Relaxed point defects in In2O3 (Ia-3)

Each is one defect in a periodic cell, named by the atoms that it adds and removes. Nearby atoms may have rearranged, and its site needn't be the most stable one. Unless it was free, the lattice is the bulk crystal's, which may come from another functional.

V in place of one In atom (In31O48V, charge +2), loosely relaxed in HSE06:
80
Lattice="0 0 -10.1578 0 10.1578 0 10.1578 0 0" pbc="T T T"
In 2.502 2.885 -10.143
In 5.11 10.099 -10.133
O 6.484 3.714 -9.164
O 1.419 6.497 -9.163
O 8.82 8.812 -9.176
O 3.404 1.119 -8.897
O 9.183 1.414 -8.823
O 0.961 3.699 -8.821
O 6.04 6.492 -8.846
O 4.059 8.784 -8.786
O 6.382 0.969 -8.729
O 3.725 4.008 -8.723
O 8.803 6.044 -8.741
O 1.505 9.32 -8.566
In 5.091 2.528 -7.899
In 10.128 7.574 -7.929
V 2.766 0 -7.62
In 7.97 -0.001 -7.62
In 2.205 5.079 -7.621
In 7.263 5.078 -7.621
In 10.127 2.582 -7.312
In 5.091 7.628 -7.344
O 1.505 0.838 -6.674
O 4.059 1.372 -6.456
O 8.803 4.112 -6.501
O 3.725 6.149 -6.518
O 6.381 9.186 -6.512
O 6.04 3.664 -6.395
O 0.961 6.457 -6.42
O 9.183 8.741 -6.419
O 3.403 9.038 -6.344
O 8.821 1.344 -6.065
O 1.419 3.66 -6.079
O 6.484 6.442 -6.077
In 5.111 0.057 -5.108
In 2.586 2.209 -5.069
In 7.637 2.892 -5.073
In 5.092 5.114 -5.066
In 10.154 5.06 -5.067
In 2.501 7.272 -5.099
In 7.606 7.949 -5.067
In 10.152 10.133 -5.056
O 6.528 1.356 -4.113
O 3.673 3.758 -4.104
O 8.736 6.419 -4.109
O 1.448 8.811 -4.109
O 1.003 1.405 -3.79
O 4.086 6.544 -3.767
O 6.019 8.759 -3.765
O 3.761 0.965 -3.681
O 9.2 3.648 -3.74
O 6.426 4.115 -3.654
O 1.34 6.046 -3.663
O 8.818 9.172 -3.648
In 5.097 2.55 -2.875
In 0.008 7.612 -2.871
In 2.232 0 -2.542
In 7.273 -0.001 -2.542
In 2.878 5.077 -2.542
In 7.969 5.078 -2.541
In 0.007 2.544 -2.214
In 5.097 7.606 -2.208
O 8.818 0.984 -1.435
O 1.34 4.109 -1.42
O 6.426 6.042 -1.43
O 3.76 9.192 -1.404
O 6.02 1.397 -1.318
O 4.087 3.612 -1.317
O 9.2 6.509 -1.343
O 1.004 8.752 -1.294
O 1.449 1.345 -0.975
O 8.736 3.737 -0.974
O 3.673 6.398 -0.98
O 6.528 8.8 -0.971
In 10.153 0.023 -0.027
In 7.607 2.207 -0.016
In 5.092 5.043 -0.018
In 10.154 5.096 -0.016
In 7.636 7.263 -0.011
In 2.587 7.948 -0.014

V in place of one In atom (In31O48V, charge +1, atomic moments summing to 0.9 μB), loosely relaxed in HSE06:
80
Lattice="0 0 -10.1578 0 10.1578 0 10.1578 0 0" pbc="T T T"
In 0.022 0.016 -10.154
In 2.512 2.866 -10.133
In 2.57 7.975 -10.144
In 5.089 10.13 -10.136
O 6.488 3.721 -9.174
O 1.424 6.461 -9.176
O 8.791 8.816 -9.184
O 3.441 1.173 -8.977
O 9.187 1.42 -8.817
O 0.964 3.679 -8.817
O 6.042 6.497 -8.836
O 4.092 8.795 -8.781
O 6.397 0.975 -8.733
O 3.732 4.038 -8.727
O 8.812 6.056 -8.737
O 1.475 9.276 -8.645
In 0.009 7.616 -7.953
In 5.082 2.525 -7.919
V 2.834 0.002 -7.623
In 7.971 -0.001 -7.621
In 2.201 5.078 -7.621
In 7.274 5.079 -7.621
In 0.008 2.542 -7.29
In 5.081 7.633 -7.322
O 1.479 0.878 -6.597
O 4.091 1.362 -6.464
O 8.812 4.102 -6.505
O 3.732 6.116 -6.516
O 6.399 9.183 -6.51
O 6.043 3.66 -6.405
O 0.965 6.478 -6.426
O 9.188 8.738 -6.425
O 3.446 8.98 -6.265
O 8.793 1.342 -6.058
O 1.424 3.694 -6.067
O 6.489 6.436 -6.068
In 5.087 0.025 -5.108
In 2.57 2.182 -5.098
In 7.632 2.887 -5.077
In 5.084 5.102 -5.072
In 10.156 5.068 -5.076
In 2.513 7.292 -5.11
In 7.616 7.955 -5.074
In 0.022 10.14 -5.088
O 6.516 1.349 -4.114
O 3.662 3.744 -4.114
O 8.734 6.419 -4.111
O 1.44 8.811 -4.101
O 0.989 1.412 -3.772
O 4.087 6.537 -3.763
O 6.023 8.748 -3.76
O 3.752 0.962 -3.677
O 9.193 3.652 -3.74
O 6.42 4.112 -3.653
O 1.339 6.05 -3.666
O 8.819 9.181 -3.659
In 5.084 2.543 -2.883
In 0.004 7.617 -2.874
In 2.216 -0.001 -2.542
In 7.276 -0.001 -2.542
In 2.873 5.079 -2.543
In 7.964 5.079 -2.543
In 0.004 2.54 -2.211
In 5.085 7.613 -2.202
O 8.819 0.976 -1.425
O 1.339 4.106 -1.419
O 6.42 6.045 -1.431
O 3.752 9.196 -1.409
O 6.023 1.408 -1.325
O 4.086 3.62 -1.322
O 9.193 6.505 -1.345
O 0.989 8.745 -1.313
O 1.441 1.345 -0.984
O 8.733 3.738 -0.974
O 3.663 6.413 -0.972
O 6.517 8.807 -0.971
In 7.616 2.202 -0.011
In 5.084 5.055 -0.013
In 10.156 5.089 -0.008
In 7.632 7.27 -0.007

V in place of one In atom (In31O48V, atomic moments summing to 1.9 μB), loosely relaxed in HSE06:
80
Lattice="0 0 -10.1578 0 10.1578 0 10.1578 0 0" pbc="T T T"
In 0.021 0.007 -10.146
In 2.538 2.862 -10.138
In 2.554 7.98 -10.139
In 5.067 10.156 -10.136
O 6.491 3.728 -9.184
O 1.424 6.437 -9.184
O 8.761 8.818 -9.187
O 3.58 1.268 -9.085
O 9.193 1.421 -8.815
O 0.969 3.661 -8.816
O 6.041 6.504 -8.826
O 4.077 8.788 -8.784
O 6.42 0.974 -8.735
O 3.733 4.083 -8.731
O 8.811 6.053 -8.738
O 1.409 9.233 -8.686
In 0.016 7.63 -7.966
In 5.068 2.519 -7.943
In 7.965 -0.001 -7.621
In 2.195 5.078 -7.621
In 7.268 5.078 -7.621
V 2.862 10.155 -7.618
In 0.017 2.526 -7.276
In 5.069 7.637 -7.3
O 1.41 0.924 -6.554
O 4.076 1.367 -6.458
O 8.811 4.103 -6.504
O 3.733 6.076 -6.511
O 6.418 9.181 -6.506
O 6.039 3.652 -6.416
O 0.969 6.495 -6.426
O 9.191 8.735 -6.426
O 3.576 8.891 -6.16
O 8.762 1.338 -6.055
O 1.424 3.719 -6.058
O 6.491 6.428 -6.057
In 5.068 0.001 -5.105
In 2.554 2.177 -5.102
In 7.622 2.879 -5.084
In 0 5.074 -5.081
In 5.076 5.087 -5.079
In 2.536 7.294 -5.103
In 7.616 7.962 -5.08
In 0.021 10.149 -5.095
O 6.503 1.341 -4.116
O 3.655 3.737 -4.115
O 8.732 6.42 -4.111
O 1.43 8.811 -4.105
O 0.977 1.416 -3.755
O 3.739 0.964 -3.666
O 9.187 3.653 -3.739
O 6.419 4.108 -3.657
O 1.34 6.052 -3.663
O 4.098 6.519 -3.749
O 6.032 8.739 -3.747
O 8.816 9.185 -3.661
In 5.076 2.537 -2.89
In 0.002 7.621 -2.88
In 2.2 0 -2.542
In 7.272 -0.001 -2.541
In 2.874 5.078 -2.542
In 7.962 5.078 -2.542
In 0.002 2.536 -2.204
In 5.076 7.62 -2.194
O 8.817 0.972 -1.423
O 1.34 4.104 -1.419
O 6.42 6.048 -1.426
O 3.739 9.193 -1.418
O 6.034 1.418 -1.337
O 4.098 3.638 -1.336
O 9.188 6.503 -1.345
O 0.977 8.74 -1.329
O 1.431 1.345 -0.978
O 8.732 3.736 -0.973
O 3.656 6.421 -0.97
O 6.502 8.815 -0.966
In 7.617 2.193 -0.003
In 0 5.082 -0.003
In 5.076 5.07 -0.004
In 7.622 7.278 0

Zr in place of one In atom (In31O48Zr, charge +1), loosely relaxed in HSE06:
80
Lattice="0 0 -10.1578 0 10.1578 0 10.1578 0 0" pbc="T T T"
O 6.502 3.733 -9.185
O 1.42 6.448 -9.182
O 8.749 8.811 -9.188
O 3.597 1.278 -9.117
O 9.179 1.419 -8.817
O 0.972 3.664 -8.814
O 6.048 6.499 -8.826
O 4.073 8.749 -8.792
O 6.398 0.968 -8.735
O 3.735 4.08 -8.736
O 8.814 6.048 -8.739
O 1.372 9.242 -8.694
In 5.096 2.557 -7.954
In 10.144 7.61 -7.959
Zr 2.877 0 -7.621
In 7.96 -0.001 -7.621
In 2.199 5.078 -7.62
In 7.279 5.078 -7.62
In 10.145 2.546 -7.283
In 5.096 7.599 -7.288
O 1.373 0.915 -6.546
O 8.814 4.108 -6.502
O 3.736 6.077 -6.506
O 6.398 9.188 -6.506
O 4.074 1.407 -6.45
O 6.047 3.657 -6.415
O 0.972 6.492 -6.427
O 9.179 8.738 -6.425
O 8.75 1.345 -6.054
O 1.42 3.709 -6.059
O 6.503 6.423 -6.056
O 3.596 8.878 -6.126
In 5.094 0.01 -5.069
In 2.535 2.21 -5.057
In 7.625 2.889 -5.075
In 0 5.075 -5.079
In 5.084 5.087 -5.074
In 2.532 7.273 -5.083
In 7.618 7.957 -5.076
In 10.146 10.154 -5.073
O 6.505 1.347 -4.11
O 3.662 3.742 -4.107
O 8.738 6.421 -4.112
O 1.428 8.815 -4.113
O 3.738 0.969 -3.674
O 0.973 1.417 -3.749
O 9.194 3.655 -3.737
O 6.424 4.111 -3.657
O 1.345 6.047 -3.662
O 4.103 6.516 -3.749
O 6.042 8.739 -3.743
O 8.814 9.183 -3.656
In 5.086 2.546 -2.883
In 0.001 7.614 -2.886
In 2.2 -0.001 -2.542
In 2.883 5.078 -2.542
In 7.968 5.078 -2.542
In 7.276 10.157 -2.541
In 0.002 2.543 -2.198
In 5.086 7.61 -2.201
O 8.814 0.974 -1.428
O 1.345 4.109 -1.421
O 6.424 6.045 -1.426
O 3.738 9.187 -1.411
O 6.042 1.417 -1.341
O 4.102 3.64 -1.335
O 9.194 6.502 -1.346
O 0.973 8.74 -1.334
O 1.429 1.341 -0.971
O 8.738 3.736 -0.972
O 3.662 6.414 -0.977
O 6.504 8.809 -0.973
In 10.146 0.003 -0.011
In 7.618 2.199 -0.007
In 2.531 2.883 -0.001
In 0 5.081 -0.005
In 5.084 5.069 -0.009
In 7.626 7.268 -0.009
In 2.535 7.946 -0.027
In 5.093 10.146 -0.015

Zr in place of one In atom (In31O48Zr, atomic moments summing to 0.7 μB), loosely relaxed in HSE06:
80
Lattice="0 0 -10.1578 0 10.1578 0 10.1578 0 0" pbc="T T T"
O 6.505 3.73 -9.184
O 1.421 6.445 -9.179
O 8.752 8.809 -9.184
O 3.594 1.277 -9.119
O 9.181 1.414 -8.817
O 0.973 3.66 -8.814
O 6.049 6.497 -8.828
O 4.074 8.74 -8.797
O 6.397 0.966 -8.733
O 3.738 4.075 -8.733
O 8.813 6.041 -8.739
O 1.369 9.236 -8.692
In 10.139 7.6 -7.953
In 5.1 2.554 -7.949
In 2.2 5.075 -7.618
In 7.28 5.075 -7.619
Zr 2.886 10.153 -7.619
In 7.958 10.154 -7.619
In 10.139 2.549 -7.284
In 5.099 7.596 -7.289
O 1.368 0.914 -6.545
O 8.813 4.107 -6.499
O 3.738 6.075 -6.505
O 6.398 9.183 -6.503
O 4.074 1.411 -6.442
O 6.048 3.653 -6.41
O 0.973 6.489 -6.424
O 9.181 8.735 -6.421
O 8.753 1.34 -6.052
O 1.421 3.704 -6.058
O 6.505 6.419 -6.056
O 3.595 8.871 -6.122
In 5.095 0.008 -5.068
In 7.628 2.885 -5.073
In 0 5.072 -5.077
In 5.088 5.087 -5.071
In 2.53 7.265 -5.078
In 7.618 7.952 -5.074
In 10.141 10.149 -5.063
In 2.539 2.211 -5.05
O 6.508 1.344 -4.109
O 3.665 3.742 -4.105
O 8.737 6.416 -4.11
O 1.43 8.812 -4.111
O 3.741 0.965 -3.67
O 0.975 1.414 -3.749
O 9.196 3.652 -3.737
O 6.426 4.107 -3.655
O 1.342 6.043 -3.657
O 4.102 6.514 -3.745
O 6.041 8.733 -3.742
O 8.812 9.176 -3.649
In 5.088 2.544 -2.883
In 0.001 7.61 -2.882
In 2.88 5.075 -2.54
In 7.97 5.075 -2.541
In 2.201 10.153 -2.54
In 7.275 10.153 -2.54
In 0.001 2.54 -2.198
In 5.089 7.604 -2.198
O 8.812 0.974 -1.43
O 1.342 4.107 -1.422
O 6.427 6.04 -1.426
O 3.741 9.183 -1.412
O 6.041 1.415 -1.339
O 4.102 3.635 -1.334
O 9.196 6.499 -1.344
O 0.975 8.736 -1.33
O 1.43 1.337 -0.97
O 8.737 3.733 -0.971
O 3.666 6.406 -0.975
O 6.508 8.804 -0.97
In 10.14 0 -0.016
In 7.618 2.197 -0.007
In 2.53 2.884 -0.002
In -0.001 5.077 -0.003
In 5.088 5.062 -0.009
In 7.629 7.264 -0.007
In 2.539 7.937 -0.031
In 5.097 10.141 -0.013

W in place of one In atom (In31O48W, charge +3), loosely relaxed in HSE06:
80
Lattice="0 0 -10.1578 0 10.1578 0 10.1578 0 0" pbc="T T T"
O 6.5 3.729 -9.172
O 1.417 6.507 -9.154
O 8.81 8.81 -9.175
O 3.441 1.155 -8.973
O 6.036 6.505 -8.851
O 9.171 1.416 -8.828
O 0.965 3.705 -8.822
O 6.363 0.97 -8.731
O 3.731 4.011 -8.731
O 8.8 6.04 -8.741
O 4.027 8.828 -8.725
O 1.476 9.332 -8.585
In 5.122 2.566 -7.922
In 10.101 7.559 -7.916
W 2.838 -0.001 -7.621
In 7.965 -0.001 -7.621
In 2.214 5.078 -7.621
In 7.27 5.078 -7.62
In 10.102 2.597 -7.325
In 5.122 7.59 -7.32
O 1.477 0.827 -6.657
O 4.027 1.327 -6.518
O 8.8 4.116 -6.5
O 3.731 6.145 -6.511
O 6.363 9.187 -6.51
O 6.035 3.65 -6.39
O 0.965 6.451 -6.419
O 9.171 8.74 -6.413
O 3.438 9.001 -6.27
O 8.811 1.347 -6.066
O 1.417 3.649 -6.087
O 6.501 6.427 -6.069
In 5.137 0.043 -5.067
In 7.641 2.893 -5.067
In 5.098 5.109 -5.06
In 10.152 5.055 -5.066
In 2.492 7.244 -5.072
In 7.615 7.938 -5.058
In 2.555 2.233 -5.031
In 10.127 10.134 -5.041
O 6.529 1.356 -4.111
O 3.676 3.755 -4.108
O 8.742 6.414 -4.108
O 1.448 8.812 -4.113
O 0.995 1.401 -3.781
O 4.09 6.539 -3.761
O 6.032 8.747 -3.753
O 3.757 0.967 -3.706
O 9.201 3.645 -3.741
O 6.429 4.115 -3.654
O 1.338 6.035 -3.655
O 8.816 9.166 -3.64
In 5.106 2.561 -2.876
In 0.006 7.606 -2.872
In 2.228 -0.001 -2.542
In 2.884 5.078 -2.542
In 7.971 5.079 -2.542
In 7.284 10.157 -2.541
In 0.006 2.551 -2.211
In 5.106 7.595 -2.208
O 8.816 0.99 -1.443
O 1.338 4.121 -1.428
O 6.429 6.041 -1.429
O 3.757 9.189 -1.379
O 6.032 1.409 -1.331
O 4.089 3.618 -1.323
O 9.202 6.512 -1.342
O 0.994 8.755 -1.303
O 1.449 1.344 -0.971
O 8.742 3.743 -0.977
O 3.676 6.402 -0.976
O 6.527 8.8 -0.972
In 2.555 7.924 -0.052
In 10.128 0.022 -0.043
In 7.615 2.218 -0.024
In 2.492 2.912 -0.012
In 5.097 5.047 -0.024
In 10.152 5.101 -0.018
In 7.642 7.264 -0.016
In 5.136 10.114 -0.016

Mo in place of one In atom (In31MoO48, charge +3), loosely relaxed in HSE06:
80
Lattice="0 0 -10.1578 0 10.1578 0 10.1578 0 0" pbc="T T T"
O 6.496 3.721 -9.166
O 1.417 6.512 -9.155
O 8.815 8.808 -9.174
O 3.423 1.13 -8.938
O 6.039 6.496 -8.855
O 9.174 1.413 -8.828
O 0.963 3.707 -8.823
O 4.029 8.799 -8.753
O 6.362 0.967 -8.729
O 3.728 4 -8.727
O 8.797 6.033 -8.745
O 1.478 9.333 -8.577
In 5.121 2.557 -7.905
In 10.091 7.545 -7.915
Mo 2.806 0 -7.621
In 7.964 -0.001 -7.621
In 2.212 5.078 -7.621
In 7.266 5.078 -7.621
In 10.091 2.611 -7.326
In 5.12 7.599 -7.338
O 1.479 0.826 -6.664
O 4.03 1.356 -6.49
O 8.797 4.123 -6.497
O 3.728 6.157 -6.515
O 6.361 9.189 -6.512
O 6.039 3.659 -6.386
O 0.962 6.449 -6.418
O 9.174 8.743 -6.414
O 3.42 9.027 -6.305
O 8.816 1.348 -6.068
O 1.417 3.645 -6.087
O 6.496 6.435 -6.076
In 5.141 0.064 -5.079
In 7.643 2.897 -5.065
In 5.102 5.117 -5.059
In 10.151 5.056 -5.063
In 2.49 7.238 -5.07
In 7.61 7.941 -5.06
In 2.572 2.24 -5.028
In 10.12 10.136 -5.03
O 6.536 1.361 -4.108
O 3.682 3.765 -4.101
O 8.74 6.417 -4.108
O 1.451 8.812 -4.118
O 1.003 1.403 -3.783
O 4.091 6.542 -3.763
O 6.028 8.755 -3.76
O 3.764 0.969 -3.696
O 9.204 3.646 -3.741
O 6.431 4.118 -3.652
O 1.336 6.036 -3.654
O 8.815 9.165 -3.637
In 5.111 2.561 -2.871
In 0.006 7.606 -2.872
In 2.235 -0.001 -2.542
In 7.279 -0.001 -2.541
In 2.883 5.078 -2.542
In 7.975 5.078 -2.542
In 0.006 2.55 -2.212
In 5.11 7.596 -2.212
O 8.815 0.991 -1.446
O 1.336 4.12 -1.429
O 6.431 6.039 -1.431
O 3.763 9.188 -1.389
O 6.028 1.4 -1.324
O 4.091 3.615 -1.321
O 9.204 6.511 -1.343
O 1.003 8.754 -1.301
O 1.451 1.344 -0.966
O 8.74 3.739 -0.976
O 3.682 6.391 -0.983
O 6.535 8.796 -0.975
In 10.121 0.02 -0.054
In 2.572 7.916 -0.056
In 7.61 2.215 -0.023
In 2.49 2.918 -0.014
In 5.102 5.04 -0.025
In 10.151 5.099 -0.021
In 7.643 7.259 -0.018
In 5.14 10.093 -0.004

Mo in place of one In atom (In31MoO48, charge +2, atomic moments summing to 0.9 μB), loosely relaxed in HSE06:
80
Lattice="0 0 -10.1578 0 10.1578 0 10.1578 0 0" pbc="T T T"
In 2.497 2.895 -10.156
O 6.497 3.722 -9.171
O 1.419 6.466 -9.17
O 8.79 8.81 -9.182
O 3.423 1.16 -8.974
O 9.181 1.414 -8.819
O 0.964 3.683 -8.817
O 6.044 6.492 -8.847
O 4.079 8.795 -8.767
O 6.375 0.971 -8.731
O 3.732 4.016 -8.726
O 8.807 6.046 -8.74
O 1.464 9.268 -8.657
In 5.113 2.55 -7.912
In 10.133 7.587 -7.943
In 7.966 -0.001 -7.621
In 2.206 5.078 -7.621
In 7.276 5.078 -7.62
Mo 2.826 10.156 -7.622
In 10.134 2.569 -7.299
In 5.113 7.606 -7.329
O 1.466 0.891 -6.581
O 4.079 1.36 -6.475
O 8.808 4.11 -6.502
O 3.732 6.14 -6.516
O 6.375 9.186 -6.511
O 6.044 3.664 -6.394
O 0.964 6.473 -6.425
O 9.18 8.742 -6.423
O 3.421 8.995 -6.27
O 8.791 1.346 -6.059
O 1.42 3.692 -6.072
O 6.497 6.434 -6.07
In 5.123 0.048 -5.083
In 2.559 2.214 -5.062
In 7.637 2.894 -5.068
In 5.09 5.109 -5.066
In 10.153 5.065 -5.072
In 2.497 7.26 -5.085
In 7.616 7.951 -5.07
In 10.151 10.145 -5.061
O 6.527 1.357 -4.104
O 3.669 3.752 -4.109
O 8.738 6.42 -4.111
O 1.445 8.814 -4.113
O 0.99 1.409 -3.764
O 4.087 6.539 -3.763
O 6.027 8.751 -3.76
O 3.756 0.965 -3.688
O 9.197 3.651 -3.738
O 6.422 4.116 -3.652
O 1.337 6.043 -3.658
O 8.817 9.177 -3.653
In 5.094 2.552 -2.876
In 0.003 7.614 -2.876
In 2.222 -0.001 -2.542
In 2.878 5.078 -2.542
In 7.969 5.078 -2.542
In 7.281 10.157 -2.541
In 0.004 2.542 -2.208
In 5.094 7.605 -2.208
O 8.817 0.98 -1.431
O 1.337 4.113 -1.424
O 6.423 6.041 -1.431
O 3.755 9.19 -1.397
O 6.027 1.406 -1.324
O 4.086 3.617 -1.32
O 9.198 6.505 -1.346
O 0.99 8.747 -1.319
O 1.445 1.342 -0.97
O 8.737 3.737 -0.974
O 3.669 6.404 -0.976
O 6.525 8.799 -0.979
In 10.15 0.011 -0.023
In 7.616 2.206 -0.014
In 5.09 5.047 -0.018
In 10.153 5.09 -0.012
In 7.637 7.262 -0.016
In 2.558 7.942 -0.023
In 5.121 10.109 0

Mo in place of one In atom (In31MoO48, charge +1, atomic moments summing to 1.9 μB), loosely relaxed in HSE06:
80
Lattice="0 0 -10.1578 0 10.1578 0 10.1578 0 0" pbc="T T T"
In 5.095 10.139 -10.152
In 2.522 2.876 -10.144
O 6.494 3.727 -9.178
O 1.42 6.447 -9.179
O 8.769 8.814 -9.187
O 3.55 1.222 -9.05
O 9.186 1.419 -8.818
O 0.966 3.668 -8.817
O 6.041 6.501 -8.834
O 4.074 8.79 -8.777
O 6.405 0.973 -8.732
O 3.731 4.057 -8.729
O 8.809 6.049 -8.739
O 1.413 9.24 -8.678
In 10.149 7.606 -7.956
In 5.089 2.535 -7.937
Mo 2.846 -0.001 -7.62
In 7.966 -0.001 -7.621
In 2.2 5.078 -7.621
In 7.27 5.077 -7.621
In 10.15 2.549 -7.285
In 5.09 7.62 -7.306
O 1.414 0.917 -6.564
O 4.073 1.365 -6.463
O 8.809 4.106 -6.504
O 3.731 6.102 -6.513
O 6.403 9.183 -6.507
O 6.039 3.654 -6.407
O 0.967 6.488 -6.425
O 9.185 8.738 -6.424
O 3.546 8.938 -6.194
O 8.77 1.343 -6.054
O 1.42 3.709 -6.062
O 6.495 6.428 -6.063
In 5.096 0.018 -5.088
In 2.55 2.2 -5.077
In 7.626 2.886 -5.076
In 5.081 5.095 -5.075
In 10.155 5.072 -5.077
In 2.522 7.279 -5.097
In 7.617 7.955 -5.077
In 0.001 10.149 -5.075
O 6.513 1.346 -4.11
O 3.659 3.747 -4.109
O 8.734 6.419 -4.11
O 1.439 8.813 -4.112
O 0.982 1.413 -3.757
O 4.094 6.53 -3.759
O 6.036 8.742 -3.751
O 3.747 0.972 -3.672
O 9.191 3.652 -3.739
O 6.418 4.111 -3.654
O 1.34 6.049 -3.662
O 8.819 9.181 -3.655
In 5.085 2.546 -2.879
In 0.004 7.616 -2.879
In 7.279 -0.001 -2.541
In 2.876 5.078 -2.542
In 7.963 5.078 -2.542
In 2.212 10.157 -2.542
In 0.004 2.541 -2.204
In 5.084 7.611 -2.204
O 8.819 0.976 -1.428
O 1.341 4.106 -1.421
O 6.418 6.046 -1.43
O 3.747 9.185 -1.412
O 6.036 1.414 -1.332
O 4.094 3.628 -1.325
O 9.192 6.505 -1.345
O 0.982 8.743 -1.327
O 1.439 1.342 -0.973
O 8.733 3.737 -0.974
O 3.659 6.411 -0.975
O 6.511 8.81 -0.973
In 0.002 0.008 -0.008
In 7.618 2.201 -0.006
In 5.081 5.062 -0.009
In 10.155 5.084 -0.008
In 7.627 7.27 -0.008
In 2.55 7.958 -0.007

Mo in place of one In atom (In31MoO48, atomic moments summing to 1.2 μB), loosely relaxed in HSE06:
80
Lattice="0 0 -10.1578 0 10.1578 0 10.1578 0 0" pbc="T T T"
In 5.085 10.145 -10.153
In 2.516 2.88 -10.14
O 6.489 3.732 -9.173
O 1.412 6.456 -9.17
O 8.769 8.814 -9.18
O 3.548 1.227 -9.051
O 9.18 1.419 -8.811
O 0.96 3.671 -8.809
O 6.029 6.508 -8.831
O 4.055 8.793 -8.772
O 6.397 0.974 -8.729
O 3.725 4.06 -8.723
O 8.799 6.047 -8.734
O 1.403 9.249 -8.66
In 5.084 2.536 -7.93
In 10.139 7.604 -7.947
In 7.957 0.001 -7.615
In 2.192 5.08 -7.614
In 7.263 5.077 -7.614
Mo 2.844 10.149 -7.622
In 10.145 2.548 -7.277
In 5.084 7.62 -7.299
O 1.398 0.922 -6.547
O 4.061 1.363 -6.461
O 8.801 4.107 -6.497
O 3.725 6.101 -6.504
O 6.396 9.183 -6.501
O 6.029 3.65 -6.4
O 0.96 6.488 -6.417
O 9.178 8.737 -6.417
O 3.547 8.932 -6.182
O 1.416 3.711 -6.055
O 6.492 6.425 -6.058
O 8.763 1.341 -6.048
In 5.088 0.013 -5.078
In 2.542 2.199 -5.067
In 7.622 2.885 -5.071
In 5.077 5.097 -5.068
In 10.149 5.07 -5.07
In 2.517 7.277 -5.086
In 7.612 7.955 -5.071
In 10.154 10.149 -5.068
O 6.504 1.346 -4.108
O 3.657 3.744 -4.107
O 8.729 6.42 -4.104
O 1.434 8.812 -4.102
O 3.74 0.968 -3.668
O 0.976 1.414 -3.747
O 9.186 3.653 -3.732
O 6.416 4.112 -3.65
O 1.333 6.049 -3.654
O 4.088 6.526 -3.748
O 6.032 8.737 -3.743
O 8.812 9.181 -3.647
In 5.079 2.545 -2.878
In 10.155 7.617 -2.872
In 2.204 0.001 -2.535
In 7.271 -0.001 -2.536
In 2.87 5.076 -2.537
In 7.96 5.078 -2.537
In 10.156 2.541 -2.198
In 5.082 7.61 -2.196
O 8.81 0.979 -1.424
O 1.333 4.11 -1.413
O 6.417 6.044 -1.422
O 3.739 9.183 -1.408
O 6.029 1.417 -1.33
O 4.087 3.628 -1.323
O 9.187 6.506 -1.339
O 0.976 8.744 -1.313
O 1.433 1.343 -0.964
O 8.728 3.738 -0.968
O 3.657 6.409 -0.967
O 6.504 8.811 -0.961
In 10.149 0.012 -0.005
In 7.611 2.202 -0.001
In 5.076 5.06 -0.005
In 10.147 5.085 0
In 7.622 7.272 -0.001
In 2.544 7.952 -0.01

Ru in place of one In atom (In31O48Ru, charge +2, atomic moments summing to 2.9 μB), relaxed in HSE06:
80
Lattice="0 0 -10.1578 0 10.1578 0 10.1578 0 0" pbc="T T T"
In 7.608 2.193 -10.157
In 2.544 2.892 -10.124
O 8.856 8.917 -9.356
O 3.684 1.356 -9.203
O 6.514 3.74 -9.188
O 1.41 6.482 -9.185
O 9.353 1.299 -8.919
O 1.24 9.353 -8.861
O 0.956 3.685 -8.804
O 8.801 6.114 -8.761
O 6.046 6.524 -8.831
O 4.043 8.758 -8.805
O 6.482 0.975 -8.749
O 3.729 4.119 -8.73
In 5.091 2.562 -7.954
In 0.003 7.61 -7.967
In 2.891 0.036 -7.615
In 2.205 5.091 -7.598
In 7.274 5.1 -7.619
In 7.963 10.153 -7.612
In 0.036 2.545 -7.268
In 5.057 7.616 -7.278
O 1.355 0.957 -6.475
O 8.827 4.11 -6.527
O 3.732 6.06 -6.495
O 9.182 8.747 -6.485
O 6.417 9.185 -6.518
O 4.118 1.43 -6.43
O 6.059 3.665 -6.427
O 0.971 6.515 -6.421
O 8.757 1.355 -6.117
O 6.491 6.424 -6.063
O 3.631 8.828 -6.05
O 1.43 3.73 -6.041
In 5.077 0 -5.082
In 10.157 -0.001 -5.081
In 2.561 2.206 -5.068
In 7.615 2.882 -5.102
In 5.077 5.078 -5.082
In 10.157 5.078 -5.082
In 2.54 7.274 -5.061
In 7.594 7.951 -5.094
O 6.524 1.328 -4.113
O 3.664 3.733 -4.1
O 8.726 6.427 -4.122
O 1.399 8.802 -4.046
O 0.974 1.41 -3.677
O 9.184 3.642 -3.742
O 6.423 4.097 -3.668
O 4.096 6.492 -3.736
O 6.037 8.727 -3.733
O 8.801 9.2 -3.688
O 3.738 0.972 -3.645
O 1.328 6.047 -3.635
In 5.098 2.541 -2.886
In 10.12 7.612 -2.895
In 2.192 0.004 -2.55
In 7.951 5.065 -2.565
In 2.882 5.057 -2.544
In 7.265 10.121 -2.548
In 10.153 2.548 -2.196
In 5.065 7.595 -2.208
O 6.113 1.399 -1.358
O 1.354 4.044 -1.402
O 6.426 6.038 -1.433
O 9.199 6.472 -1.359
O 3.674 9.183 -1.413
O 8.916 0.805 -1.303
O 4.109 3.633 -1.332
O 0.803 8.858 -1.243
O 8.746 3.675 -0.978
O 3.641 6.418 -0.975
O 6.471 8.802 -0.961
O 1.298 1.241 -0.807
In 5.078 0 -0.003
Ru 10.156 0 -0.003
In 5.077 5.079 -0.003
In 10.156 5.079 -0.002
In 7.611 7.266 -0.039
In 2.547 7.964 -0.006
